Relaxed point defects in PbTa2O6 (Pnma)

Each is one defect in a periodic cell, named by the atoms that it adds and removes. Nearby atoms may have rearranged, and its site needn't be the most stable one. Unless it was free, the lattice is the bulk crystal's, which may come from another functional.

O in place of one Ta atom (O49Pb8Ta15, charge +1), loosely relaxed in r2SCAN:
72
Lattice="0 7.6558 -5.704 0 7.6558 5.704 11.0602 0 0" pbc="T T T"
Ta 3.932 7.712 -5.475
O 8.655 7.325 -4.864
O 5.785 7.407 -4.496
O 0.301 7.136 -4.342
O 3.268 7.155 -3.671
O 9.738 9.585 -3.498
O 1.566 9.257 -3.435
Ta 9.436 7.615 -3.11
Pb 5.871 9.572 -3.004
Pb 5.181 5.768 -2.709
Ta 1.678 7.603 -2.673
O 9.425 5.741 -2.604
Ta 1.623 3.835 -2.545
O 1.406 5.696 -2.073
O 7.929 7.991 -2.038
O 7.801 11.149 -2.045
O 7.908 3.47 -1.946
O 10.882 7.837 -1.772
O 10.823 3.567 -1.674
O 5.284 3.533 -1.253
O 10.515 11.434 -1.307
O 5.296 7.899 -1.216
O 5.163 11.237 -1.204
O 2.422 3.396 -0.855
O 2.46 8.037 -0.937
O 6.907 13.409 -0.785
O 7.038 5.734 -0.675
O 2.092 11.306 -0.36
Pb 10.64 5.811 -0.343
Ta 7.133 7.639 -0.198
Ta 7.042 11.538 -0.16
O 3.849 13.443 -0.201
Ta 7.187 3.862 -0.12
O 3.895 5.72 -0.138
Pb 0.541 12.989 -0.128
Ta 4.04 3.779 0.123
Pb 0.409 9.577 0.093
O 7.129 9.595 0.124
O 7.137 1.914 0.181
Ta 3.984 7.665 0.221
Pb 0.397 1.731 0.275
Ta 3.848 11.459 0.259
O 4.033 9.563 0.739
O 4.076 1.95 0.844
O 8.719 7.376 0.812
O 8.746 4.111 0.897
O 8.541 11.881 0.939
O 5.74 4.092 1.232
O 5.788 7.409 1.224
O 5.73 11.763 1.245
O 0.569 4.029 1.474
O 0.209 11.783 1.591
O 0.273 7.394 1.659
O 2.786 4.296 1.908
O 3.138 7.293 2.024
O 9.585 9.587 2.091
O 3.189 11.885 2.118
O 1.582 3.913 2.366
O 1.599 9.605 2.619
Ta 9.413 11.422 2.644
Ta 9.499 7.667 2.667
Pb 5.953 9.547 2.653
Ta 9.43 3.793 2.827
O 9.477 5.734 2.881
Ta 1.584 7.709 3.047
Pb 5.069 5.757 3.211
O 7.895 8 3.67
O 1.413 5.942 3.842
O 10.785 8.006 4.093
O 5.247 7.951 4.481
O 2.359 8.173 4.922
Ta 7.115 7.649 5.485

O in place of one Ta atom (O49Pb8Ta15, charge +3), loosely relaxed in r2SCAN:
72
Lattice="0 7.6558 -5.704 0 7.6558 5.704 11.0602 0 0" pbc="T T T"
Ta 3.881 7.783 -5.486
O 8.576 7.227 -4.862
O 5.711 7.423 -4.6
O 0.258 7.279 -4.271
O 3.065 7.284 -3.797
O 9.638 9.54 -3.645
O 1.41 9.592 -3.573
Ta 9.403 7.594 -3.118
Pb 5.907 9.611 -2.988
Pb 5.21 5.692 -2.611
O 9.482 5.741 -2.567
Ta 1.556 7.465 -2.614
Ta 1.699 3.75 -2.454
O 1.425 5.733 -2.064
O 7.93 3.486 -2.012
O 7.933 8.02 -2.005
O 7.82 11.085 -2.032
O 10.864 7.948 -1.785
O 10.862 3.517 -1.637
O 10.522 11.37 -1.326
O 5.326 7.947 -1.189
O 5.175 11.289 -1.231
O 5.336 3.691 -1.106
O 2.451 8.139 -1.02
O 6.821 13.379 -0.972
O 2.429 3.53 -0.718
O 7.096 5.76 -0.709
O 3.861 5.813 -0.292
O 2.115 11.264 -0.324
O 3.836 13.441 -0.303
Ta 7.216 3.861 -0.161
Pb 10.514 5.732 -0.171
Ta 7.108 7.62 -0.186
Ta 7.087 11.495 -0.156
Pb 0.605 12.874 -0.16
Pb 0.177 1.689 0.131
O 7.132 1.88 0.075
Pb 0.384 9.526 0.136
Ta 3.958 7.687 0.178
O 7.11 9.607 0.186
Ta 3.865 11.466 0.309
Ta 4.06 3.95 0.371
O 4.105 1.987 0.744
O 4.073 9.6 0.729
O 8.835 4.112 0.825
O 8.725 7.382 0.818
O 8.592 11.922 0.902
O 5.757 11.81 1.223
O 5.963 4.136 1.302
O 5.75 7.36 1.258
O 0.35 3.821 1.636
O 0.27 11.822 1.642
O 0.252 7.41 1.697
O 3.135 7.326 1.99
O 9.614 9.589 2.098
O 1.494 3.314 2.217
O 3.677 4.619 2.156
O 3.218 11.911 2.165
Ta 9.443 11.438 2.615
Ta 9.447 7.665 2.658
Pb 5.895 9.523 2.68
O 1.653 9.599 2.684
Ta 9.446 3.777 2.812
O 9.462 5.719 2.868
Ta 1.608 7.65 3.048
Pb 5.02 5.68 3.37
O 7.864 8.001 3.639
O 1.392 5.88 3.799
O 10.753 7.988 4.137
O 5.167 7.78 4.296
O 2.29 8.174 4.907
Ta 7.091 7.634 5.465

O in place of one Ta atom (O49Pb8Ta15, charge -1, atomic moments summing to 1.8 μB), loosely relaxed in r2SCAN:
72
Lattice="0 7.6558 -5.704 0 7.6558 5.704 11.0602 0 0" pbc="T T T"
Ta 3.941 7.724 -5.522
O 8.668 7.346 -4.838
O 5.787 7.407 -4.495
O 0.312 7.477 -4.018
O 3.17 7.317 -3.691
O 9.558 9.593 -3.589
O 1.801 9.685 -3.312
Ta 9.517 7.713 -3.086
Pb 6.014 9.654 -3.033
O 2.748 10.571 -2.855
Pb 5.18 5.762 -2.771
Ta 1.573 3.724 -2.692
O 9.486 5.78 -2.707
Ta 1.622 7.469 -2.578
O 1.47 5.717 -2.065
O 7.783 11.171 -2.071
O 7.938 3.508 -1.988
O 7.978 8.005 -1.976
O 10.805 3.576 -1.663
O 10.917 8.064 -1.645
O 10.519 11.142 -1.358
O 5.225 3.571 -1.313
O 5.29 7.906 -1.199
O 5.181 11.216 -1.209
O 2.339 3.414 -0.879
O 2.445 8.105 -0.884
O 6.962 5.75 -0.781
O 6.934 13.428 -0.772
O 2.18 11.043 -0.35
Pb 10.894 13.293 -0.375
Ta 7.091 11.518 -0.28
Ta 7.109 3.882 -0.189
Ta 7.122 7.628 -0.213
O 3.855 13.412 -0.163
O 3.806 5.711 -0.067
Pb 10.576 5.703 -0.077
Ta 3.959 3.789 0.079
Pb 0.443 9.671 0.083
O 7.123 1.935 0.155
Pb 0.345 2.061 0.212
Ta 3.984 7.714 0.248
O 7.133 9.57 0.156
Ta 3.862 11.485 0.258
O 4.093 1.934 0.738
O 4.138 9.553 0.815
O 8.53 4.256 0.928
O 8.651 7.279 0.875
O 8.59 11.872 0.856
O 5.69 4.083 1.188
O 5.788 7.361 1.239
O 5.778 11.751 1.234
O 0.008 4.089 1.511
O 0.249 7.419 1.573
O 0.233 11.727 1.6
O 2.917 3.969 2.013
O 3.181 7.284 2.023
O 9.585 9.603 2.047
O 3.203 11.897 2.117
O 1.647 9.575 2.563
Pb 5.991 9.611 2.565
Ta 9.457 11.512 2.597
Ta 9.624 3.831 2.704
Ta 9.499 7.729 2.655
Pb 5.085 5.785 3.114
O 9.503 5.786 3.097
Ta 1.582 7.519 3.07
O 1.433 5.817 3.687
O 7.93 8.043 3.704
O 10.833 8.006 4.028
O 5.274 7.916 4.457
O 2.424 8.095 4.821
Ta 7.124 7.65 5.493

O in place of one Ta atom (O49Pb8Ta15, charge -3), loosely relaxed in r2SCAN:
72
Lattice="0 7.6558 -5.704 0 7.6558 5.704 11.0602 0 0" pbc="T T T"
Ta 3.939 7.715 -5.523
O 8.662 7.341 -4.866
O 5.799 7.395 -4.503
O 0.305 7.469 -4.081
O 3.207 7.26 -3.71
O 9.572 9.592 -3.611
O 1.805 9.572 -3.241
Ta 9.515 7.715 -3.093
Pb 5.889 9.676 -3.041
O 2.985 10.363 -2.866
Pb 5.155 5.743 -2.776
Ta 1.567 3.774 -2.68
O 9.438 5.78 -2.728
Ta 1.615 7.547 -2.645
O 1.484 5.754 -2.092
O 7.77 11.151 -2.086
O 7.907 3.526 -2.011
O 7.971 8.013 -1.982
O 10.878 7.979 -1.685
O 10.793 3.605 -1.648
O 10.487 11.178 -1.411
O 5.22 3.58 -1.281
O 5.284 7.927 -1.2
O 5.197 11.209 -1.195
O 2.463 8.073 -0.902
O 2.322 3.469 -0.846
O 6.956 5.763 -0.783
O 6.937 13.416 -0.781
Pb 10.886 13.296 -0.376
O 2.19 11.13 -0.35
Ta 7.098 11.512 -0.292
Ta 7.08 3.878 -0.204
Ta 7.115 7.635 -0.219
O 3.898 13.412 -0.192
Pb 10.589 5.719 -0.107
O 3.812 5.732 -0.037
O 7.119 1.933 0.13
Ta 3.916 3.814 0.145
Pb 0.435 9.675 0.062
Ta 3.967 7.727 0.244
O 7.138 9.572 0.167
Pb 0.432 2.101 0.314
Ta 3.844 11.493 0.253
O 4.15 1.915 0.662
O 4.137 9.565 0.824
O 8.613 11.848 0.838
O 8.521 4.258 0.886
O 8.656 7.303 0.86
O 5.715 4.099 1.203
O 5.785 7.369 1.236
O 5.811 11.761 1.244
O 0.004 4.13 1.496
O 0.221 7.343 1.636
O 0.229 11.766 1.627
O 3.043 3.865 2.01
O 3.158 7.314 2.024
O 9.553 9.602 2.108
O 3.219 11.902 2.128
Pb 5.979 9.628 2.59
Ta 9.456 11.503 2.605
Ta 9.606 3.849 2.673
Ta 9.508 7.721 2.661
O 1.649 9.601 2.655
Pb 5.026 5.763 3.114
O 9.433 5.782 3.095
Ta 1.556 7.526 3.086
O 7.911 8.028 3.692
O 1.472 5.847 3.754
O 10.815 8.016 4.054
O 5.276 7.888 4.436
O 2.419 8.101 4.847
Ta 7.125 7.651 5.48

O in place of one Ta atom (O49Pb8Ta15, charge -5), relaxed in r2SCAN:
72
Lattice="0 7.6558 -5.704 0 7.6558 5.704 11.0602 0 0" pbc="T T T"
Ta 3.937 7.725 -5.507
O 8.625 7.315 -4.851
O 5.767 7.416 -4.488
O 0.209 7.283 -4.076
O 3.178 7.217 -3.724
O 9.587 9.547 -3.593
O 1.614 9.405 -3.217
Ta 9.501 7.644 -3.094
Pb 5.631 9.795 -3.033
Ta 1.534 3.823 -2.668
O 9.368 5.724 -2.671
Pb 5.149 5.758 -2.742
Ta 1.58 7.663 -2.679
O 3.76 11.364 -2.734
O 1.416 5.686 -2.064
O 7.888 3.465 -2.025
O 7.968 7.992 -1.973
O 7.781 11.168 -2.049
O 10.825 7.911 -1.659
O 10.766 3.558 -1.65
O 10.492 11.149 -1.417
O 5.249 3.544 -1.318
O 5.293 7.992 -1.218
O 5.301 11.128 -1.022
O 2.422 8.048 -0.879
O 2.279 3.445 -0.846
O 6.964 5.752 -0.811
O 6.939 13.403 -0.705
Pb 10.861 13.284 -0.385
O 3.865 5.774 -0.324
O 2.201 11.105 -0.33
Ta 7.13 11.504 -0.258
Ta 7.076 3.876 -0.225
Pb 10.644 5.699 -0.199
Ta 7.119 7.648 -0.237
O 3.921 13.396 -0.184
O 7.116 1.929 0.115
Ta 3.884 3.875 0.07
Pb 0.448 9.666 0.067
Ta 3.965 7.72 0.215
O 7.206 9.55 0.227
Ta 3.851 11.496 0.282
Pb 0.516 2.059 0.465
O 4.078 1.939 0.685
O 4.115 9.546 0.842
O 8.503 4.216 0.903
O 8.642 7.258 0.858
O 8.657 11.845 0.853
O 5.695 4.143 1.137
O 5.76 7.331 1.18
O 5.843 11.742 1.33
O 11.059 4.103 1.497
O 0.218 7.326 1.614
O 0.209 11.739 1.617
O 3.081 4.159 1.795
O 3.136 7.237 1.961
O 9.538 9.56 2.102
O 3.22 11.885 2.137
Ta 9.494 7.675 2.649
Pb 5.969 9.641 2.585
Ta 9.453 11.452 2.618
Ta 9.6 3.801 2.673
O 1.645 9.593 2.655
Pb 5.051 5.709 3.1
O 9.437 5.747 3.084
Ta 1.552 7.545 3.06
O 7.909 7.979 3.7
O 1.465 5.863 3.754
O 10.806 7.972 4.033
O 5.268 7.916 4.468
O 2.433 8.078 4.829
Ta 7.088 7.658 5.495

O in place of one Ta atom (O49Pb8Ta15, charge -7), loosely relaxed in r2SCAN:
72
Lattice="0 7.6558 -5.704 0 7.6558 5.704 11.0602 0 0" pbc="T T T"
Ta 4.011 7.717 -5.533
O 8.671 7.275 -4.82
O 5.821 7.349 -4.541
O 0.214 7.278 -4.114
O 3.282 7.194 -3.764
O 1.774 9.376 -3.462
O 9.601 9.53 -3.464
Ta 9.556 7.595 -3.096
Pb 5.95 9.677 -3.081
Ta 9.667 11.404 -2.9
Ta 1.641 7.691 -2.804
Pb 5.298 5.679 -2.645
O 9.448 5.737 -2.465
O 7.578 11.163 -2.371
O 1.536 5.669 -2.327
O 7.977 7.961 -1.997
O 0.28 11.208 -1.904
O 7.992 3.342 -1.815
O 10.939 3.591 -1.698
O 10.931 7.947 -1.708
O 5.386 3.538 -1.26
O 5.382 7.946 -1.292
O 5.168 11.233 -1.261
O 2.356 3.506 -0.962
O 2.468 8.049 -1.012
O 9.274 11.202 -0.81
O 7.054 5.72 -0.708
O 7.067 13.373 -0.747
Pb 0.2 13.117 -0.525
O 3.985 5.78 -0.415
Ta 7.342 11.468 -0.409
Pb 10.948 5.619 -0.303
Ta 7.156 7.619 -0.224
O 3.946 13.401 -0.209
Ta 7.152 3.839 -0.087
Pb 0.175 9.807 -0.108
Ta 3.87 3.835 0.123
Ta 4 7.702 0.076
O 7.174 9.562 0.105
O 7.177 1.875 0.276
Pb 0.531 2.144 0.29
Ta 4.065 11.521 0.364
O 2.117 11.468 0.508
O 4.114 9.576 0.616
O 4.134 1.928 0.651
O 8.699 7.305 0.865
O 8.564 4.2 1.025
O 5.728 4.109 1.217
O 5.782 7.378 1.153
O 5.841 11.703 1.178
O 8.306 11.939 1.262
O 11.01 4.059 1.353
O 0.26 7.362 1.594
O 0.015 11.766 1.588
O 3.2 4.305 1.762
O 3.153 7.356 1.808
O 9.556 9.561 2.149
O 3.612 11.814 2.358
Ta 9.57 7.642 2.637
O 1.72 9.613 2.618
Pb 6.07 9.658 2.717
Ta 1.671 11.515 2.687
Ta 9.446 11.46 2.689
Pb 4.681 5.56 2.973
Ta 1.618 7.629 2.991
O 9.533 5.741 3.105
O 1.827 5.91 3.605
O 7.988 8.01 3.714
O 10.919 7.927 4.01
O 5.367 7.948 4.442
O 2.521 8.106 4.781
Ta 7.15 7.589 5.472

O in place of one Ta atom (O49Pb8Ta15, charge +2, atomic moments summing to 0.9 μB), loosely relaxed in r2SCAN:
72
Lattice="0 7.6558 -5.704 0 7.6558 5.704 11.0602 0 0" pbc="T T T"
Ta 3.876 7.779 -5.502
O 8.605 7.273 -4.868
O 5.725 7.414 -4.615
O 0.258 7.252 -4.19
O 3.068 7.296 -3.799
O 9.634 9.557 -3.465
O 1.506 9.619 -3.418
O 1.432 10.958 -3.169
Ta 9.42 7.617 -3.11
Pb 5.911 9.603 -2.999
Ta 9.432 11.452 -2.867
Pb 5.199 5.693 -2.623
O 9.429 5.75 -2.561
Ta 1.549 7.459 -2.612
Ta 1.683 3.749 -2.451
O 7.933 3.473 -2.023
O 1.48 5.727 -2.038
O 7.898 7.993 -2.022
O 7.786 11.106 -2.029
O 10.867 3.584 -1.736
O 10.863 7.897 -1.728
O 10.455 11.421 -1.265
O 5.318 7.939 -1.193
O 5.162 11.289 -1.245
O 5.346 3.676 -1.128
O 2.449 8.112 -0.986
O 6.814 13.383 -0.973
O 2.441 3.515 -0.737
O 7.09 5.742 -0.705
O 3.882 5.795 -0.301
O 2.112 11.26 -0.348
O 3.85 13.435 -0.308
Ta 7.233 3.851 -0.171
Pb 10.531 5.767 -0.174
Ta 7.117 7.614 -0.203
Ta 7.061 11.498 -0.162
Pb 0.603 12.904 -0.179
Pb 0.112 1.757 0.116
O 7.112 1.869 0.056
Pb 0.373 9.529 0.138
Ta 3.953 7.677 0.184
O 7.101 9.606 0.177
Ta 4.075 3.935 0.35
Ta 3.845 11.455 0.297
O 4.115 1.981 0.734
O 4.076 9.587 0.732
O 8.849 4.047 0.823
O 8.751 7.39 0.754
O 8.563 11.949 0.885
O 5.743 11.804 1.222
O 5.968 4.121 1.28
O 5.763 7.348 1.251
O 0.279 7.403 1.6
O 0.264 11.868 1.608
O 0.413 3.879 1.817
O 3.138 7.3 1.988
O 3.669 4.588 2.129
O 9.613 9.611 2.07
O 3.201 11.913 2.14
Ta 9.473 7.675 2.633
Ta 9.431 11.473 2.591
Pb 5.918 9.515 2.671
O 1.639 9.594 2.657
O 9.414 5.732 2.806
Ta 1.577 7.639 3.026
Pb 4.997 5.687 3.361
O 7.88 8.01 3.629
O 1.429 5.864 3.78
O 10.771 7.912 4.025
O 5.182 7.775 4.284
O 2.345 8.15 4.851
Ta 7.107 7.625 5.452

O in place of one Ta atom (O49Pb8Ta15, charge -2, atomic moments summing to 0.9 μB), loosely relaxed in r2SCAN:
72
Lattice="0 7.6558 -5.704 0 7.6558 5.704 11.0602 0 0" pbc="T T T"
Ta 3.936 7.728 -5.524
O 8.667 7.343 -4.866
O 5.793 7.417 -4.492
O 0.316 7.465 -4.069
O 3.151 7.341 -3.705
O 9.565 9.588 -3.614
O 1.742 9.715 -3.223
Ta 9.527 7.707 -3.104
Pb 6.029 9.658 -3.027
O 2.835 10.468 -2.875
Pb 5.172 5.763 -2.792
Ta 1.575 3.722 -2.684
O 9.457 5.778 -2.723
Ta 1.592 7.462 -2.589
O 1.476 5.716 -2.054
O 7.776 11.157 -2.077
O 7.92 3.527 -1.998
O 7.976 8.012 -1.989
O 10.899 8 -1.688
O 10.798 3.577 -1.647
O 10.513 11.168 -1.408
O 5.209 3.584 -1.312
O 5.292 7.92 -1.204
O 5.197 11.218 -1.208
O 2.475 8.086 -0.914
O 2.333 3.443 -0.85
O 6.945 5.76 -0.793
O 6.927 13.425 -0.774
O 2.231 11.106 -0.413
Pb 10.885 13.275 -0.374
Ta 7.1 11.523 -0.279
Ta 7.098 3.888 -0.203
Ta 7.122 7.634 -0.227
O 3.894 13.429 -0.151
Pb 10.559 5.712 -0.09
O 3.807 5.719 -0.037
O 7.119 1.942 0.14
Ta 3.958 3.799 0.095
Pb 0.444 9.67 0.086
Pb 0.364 2.066 0.214
Ta 3.98 7.724 0.244
O 7.132 9.572 0.157
Ta 3.864 11.491 0.251
O 4.101 1.94 0.726
O 4.144 9.56 0.824
O 8.617 11.851 0.841
O 8.523 4.268 0.897
O 8.649 7.296 0.866
O 5.696 4.091 1.191
O 5.791 7.366 1.234
O 5.818 11.761 1.25
O 11.059 4.111 1.488
O 0.222 7.331 1.635
O 0.241 11.754 1.636
O 3.169 7.298 2.019
O 2.948 3.935 2.056
O 9.553 9.596 2.114
O 3.202 11.896 2.116
O 1.655 9.573 2.627
Pb 6 9.613 2.552
Ta 9.461 11.501 2.6
Ta 9.621 3.839 2.692
Ta 9.503 7.714 2.661
Pb 5.081 5.789 3.125
O 9.446 5.777 3.099
Ta 1.568 7.497 3.076
O 1.481 5.816 3.739
O 7.913 8.025 3.701
O 10.825 7.993 4.054
O 5.271 7.92 4.449
O 2.421 8.099 4.835
Ta 7.121 7.655 5.486

O in place of one Ta atom (O49Pb8Ta15, charge -4, atomic moments summing to 0.9 μB), loosely relaxed in r2SCAN:
72
Lattice="0 7.6558 -5.704 0 7.6558 5.704 11.0602 0 0" pbc="T T T"
Ta 3.955 7.726 -5.53
O 8.664 7.351 -4.863
O 5.779 7.443 -4.493
O 0.278 7.405 -4.045
O 3.082 7.229 -3.796
O 9.589 9.596 -3.617
Ta 9.545 7.711 -3.117
O 1.52 9.678 -3.106
Pb 5.994 9.653 -3.067
O 9.422 5.772 -2.697
Ta 1.596 3.793 -2.638
Pb 5.144 5.678 -2.632
Ta 1.631 7.571 -2.584
O 2.758 9.47 -2.602
O 1.457 5.759 -2.086
O 7.787 11.169 -2.08
O 7.925 3.497 -2.04
O 7.973 8.031 -2.002
O 10.866 7.997 -1.667
O 10.786 3.581 -1.625
O 10.507 11.194 -1.433
O 5.285 3.598 -1.286
O 5.289 8.003 -1.241
O 5.215 11.214 -1.212
O 2.29 3.512 -0.793
O 6.982 5.778 -0.819
O 2.327 7.94 -0.722
O 6.981 13.424 -0.714
O 2.234 11.119 -0.43
Pb 10.868 13.31 -0.376
O 3.954 5.786 -0.316
Ta 7.1 11.521 -0.286
Ta 7.084 3.872 -0.246
Ta 7.121 7.656 -0.244
O 3.907 13.419 -0.197
Pb 10.585 5.743 -0.125
O 7.163 1.944 0.149
Pb 0.441 9.704 0.09
Pb 0.407 2.101 0.188
Ta 3.984 7.702 0.214
O 7.165 9.58 0.16
Ta 3.871 11.495 0.236
Ta 3.879 3.879 0.295
O 4.067 1.941 0.735
O 4.128 9.567 0.792
O 8.637 11.845 0.835
O 8.532 4.276 0.872
O 8.655 7.318 0.855
O 5.768 4.11 1.192
O 5.785 7.353 1.188
O 5.815 11.743 1.242
O 0.009 4.12 1.465
O 0.226 7.363 1.633
O 0.252 11.778 1.656
O 3.28 4.368 1.928
O 3.175 7.285 1.993
O 9.578 9.606 2.099
O 3.214 11.885 2.119
Pb 5.931 9.644 2.618
Ta 9.469 11.517 2.587
Ta 9.616 3.854 2.653
Ta 9.497 7.733 2.652
O 1.656 9.614 2.668
Pb 4.929 5.65 3.01
O 9.458 5.795 3.079
Ta 1.577 7.538 3.06
O 7.922 8.041 3.699
O 1.461 5.872 3.756
O 10.818 8.021 4.053
O 5.293 7.953 4.461
O 2.446 8.123 4.808
Ta 7.101 7.646 5.481

O in place of one Ta atom (O49Pb8Ta15, charge -6, atomic moments summing to 0.9 μB), relaxed in r2SCAN:
72
Lattice="0 7.6558 -5.704 0 7.6558 5.704 11.0602 0 0" pbc="T T T"
Ta 4.016 7.702 -5.542
O 8.692 7.26 -4.839
O 5.83 7.346 -4.547
O 0.227 7.29 -4.118
O 3.266 7.187 -3.77
O 9.585 9.537 -3.471
O 1.759 9.388 -3.404
Ta 9.549 7.626 -3.11
Pb 5.924 9.628 -3.092
Ta 1.659 7.687 -2.783
Pb 5.304 5.665 -2.635
O 9.458 5.744 -2.466
O 7.527 11.198 -2.392
O 1.506 5.667 -2.269
O 7.957 7.956 -2.026
O 0.211 11.27 -2.019
O 7.975 3.34 -1.875
O 10.916 3.583 -1.691
O 10.923 7.907 -1.686
O 5.387 3.534 -1.255
O 5.373 7.94 -1.276
O 5.201 11.207 -1.225
O 2.474 8.044 -0.982
O 2.351 3.51 -0.916
O 9.288 11.171 -0.876
O 7.072 13.368 -0.763
O 7.072 5.706 -0.719
Pb 10.997 13.289 -0.488
Pb 10.947 5.663 -0.372
O 3.993 5.772 -0.388
Ta 7.318 11.451 -0.399
Ta 7.164 7.6 -0.239
O 3.944 13.384 -0.217
Ta 7.165 3.809 -0.13
Pb 0.227 9.828 -0.075
Ta 4.01 7.694 0.111
O 7.193 9.555 0.095
Ta 3.883 3.841 0.159
O 7.196 1.865 0.263
Pb 0.579 2.146 0.29
Ta 4.053 11.515 0.368
O 2.134 11.353 0.49
O 4.137 1.913 0.66
O 4.157 9.551 0.677
O 8.721 7.31 0.828
O 8.64 4.173 0.944
O 5.776 4.094 1.199
O 5.808 7.351 1.157
O 5.851 11.698 1.187
O 8.344 11.962 1.213
O 0.032 4.085 1.497
O 0.273 7.399 1.58
O 0.046 11.797 1.584
O 3.282 4.305 1.824
O 3.167 7.304 1.859
O 9.58 9.586 2.086
O 3.59 11.841 2.356
Ta 9.567 7.689 2.606
O 1.686 9.613 2.655
Pb 6.033 9.643 2.685
Ta 1.672 11.5 2.709
Ta 9.452 11.484 2.674
Ta 9.542 3.783 2.779
Pb 4.882 5.538 2.97
Ta 1.627 7.592 3.002
O 9.48 5.767 3.077
O 1.645 5.914 3.711
O 7.99 8.03 3.696
O 10.88 7.951 4.015
O 5.372 7.93 4.438
O 2.526 8.108 4.778
Ta 7.156 7.583 5.456

O in place of one Pb atom (O49Pb7Ta16, charge +2), loosely relaxed in r2SCAN:
72
Lattice="0 7.6558 -5.704 0 7.6558 5.704 11.0602 0 0" pbc="T T T"
Ta 4.003 7.707 -5.514
O 8.684 7.093 -4.8
O 5.849 7.375 -4.491
O 0.22 7.312 -4.046
O 9.378 9.57 -3.884
O 3.165 7.278 -3.737
Ta 9.46 7.542 -3.025
O 1.712 9.57 -2.999
Pb 5.951 9.572 -2.977
Pb 5.082 5.76 -2.715
Ta 1.608 7.672 -2.704
Ta 1.604 11.473 -2.704
Ta 1.624 3.834 -2.625
O 9.42 5.724 -2.541
O 1.473 5.743 -2.086
O 7.981 3.424 -1.952
O 7.956 8.06 -1.976
O 7.955 11.079 -1.976
O 10.875 3.649 -1.675
O 10.824 8.022 -1.698
O 10.821 11.127 -1.694
O 5.415 3.495 -1.176
O 5.313 7.945 -1.224
O 5.311 11.199 -1.226
O 2.545 3.437 -0.97
O 7.007 5.793 -0.834
O 2.354 7.994 -0.848
O 2.348 11.137 -0.843
O 7.01 13.348 -0.836
Ta 7.163 4.04 -0.234
Pb 10.882 5.615 -0.159
O 3.961 5.725 -0.202
Ta 7.14 7.678 -0.169
Ta 7.142 11.463 -0.17
O 3.958 13.414 -0.205
Pb 10.873 13.522 -0.154
Ta 4.002 3.777 0.192
Ta 3.951 7.674 0.18
Pb 0.47 9.579 0.174
O 7.218 9.571 0.24
Ta 3.947 11.465 0.178
O 7.583 1.915 0.369
O 9.035 1.914 0.409
O 4.065 9.569 0.719
O 4.149 1.913 0.785
O 8.681 4.394 0.904
O 8.673 7.251 0.884
O 8.674 11.894 0.885
O 5.848 4.103 1.217
O 5.793 7.381 1.214
O 5.791 11.762 1.209
O 0.237 7.371 1.574
O 0.238 11.77 1.572
O 0.219 4.165 1.658
O 3.164 4.206 1.97
O 3.149 7.274 1.964
O 3.149 11.868 1.964
O 9.673 9.571 2.073
O 1.567 9.571 2.508
Ta 9.506 7.708 2.643
Ta 9.504 11.431 2.646
Ta 9.458 3.944 2.68
Pb 5.929 9.568 2.699
Pb 5.08 5.721 2.991
Ta 1.622 7.648 3.076
O 9.414 5.761 3.16
O 1.479 5.74 3.619
O 7.983 8.063 3.751
O 10.875 7.829 4.03
O 5.417 7.992 4.527
O 2.549 8.05 4.729
Ta 7.166 7.446 5.468

O in place of one Pb atom (O49Pb7Ta16, charge -2), loosely relaxed in r2SCAN:
72
Lattice="0 7.6558 -5.704 0 7.6558 5.704 11.0602 0 0" pbc="T T T"
Ta 4.015 7.675 -5.457
O 8.693 7.271 -4.852
O 5.768 7.393 -4.485
O 0.218 7.356 -4.032
O 3.162 7.301 -3.66
O 9.507 9.579 -3.51
Ta 9.483 7.706 -3.061
Pb 5.947 9.583 -3.018
O 1.632 9.589 -2.921
O 9.367 5.743 -2.65
Ta 1.56 7.647 -2.678
Ta 1.54 11.5 -2.667
Ta 1.512 3.827 -2.607
Pb 5.073 5.751 -2.596
O 1.447 5.748 -2.09
O 7.88 3.451 -2.003
O 7.866 7.993 -2.018
O 7.878 11.16 -2.006
O 10.792 3.608 -1.651
O 10.782 7.922 -1.606
O 10.784 11.25 -1.614
O 5.285 3.527 -1.204
O 5.253 7.916 -1.241
O 5.242 11.261 -1.232
O 2.447 3.488 -0.903
O 2.351 7.994 -0.849
O 2.349 11.187 -0.821
O 6.987 13.416 -0.752
O 6.942 5.735 -0.749
Ta 7.11 3.855 -0.199
O 3.928 5.725 -0.203
Pb 10.681 5.688 -0.229
Ta 7.063 7.645 -0.233
Ta 7.094 11.532 -0.216
O 3.868 13.447 -0.185
Pb 10.654 13.479 -0.171
O 7.173 1.92 0.235
Ta 3.927 3.782 0.215
Ta 3.868 7.651 0.238
Pb 0.382 9.581 0.221
O 7.12 9.581 0.166
Ta 3.902 11.455 0.237
O 4.044 9.578 0.732
O 4.097 1.913 0.803
O 8.671 4.207 0.831
O 8.644 7.299 0.796
O 8.642 11.862 0.844
O 5.78 4.108 1.242
O 5.736 7.401 1.227
O 5.743 11.769 1.215
O 0.222 7.399 1.613
O 0.203 11.78 1.601
O 0.216 4.171 1.68
O 2.984 7.259 1.888
O 3.122 4.201 2.001
O 3.087 11.856 1.993
O 9.563 9.583 2.067
Ta 9.478 3.804 2.624
Ta 9.449 7.672 2.603
O 1.528 9.59 2.622
Pb 5.94 9.574 2.669
Ta 9.466 11.475 2.655
O 9.337 5.755 3.004
Pb 5.075 5.745 3.068
Ta 1.459 7.661 3.144
O 1.49 5.782 3.643
O 7.9 8.061 3.691
O 10.732 7.874 4.03
O 3.108 8.303 4.274
O 5.409 7.922 4.498
O 1.962 8.116 5.227
Ta 7.157 7.661 5.481
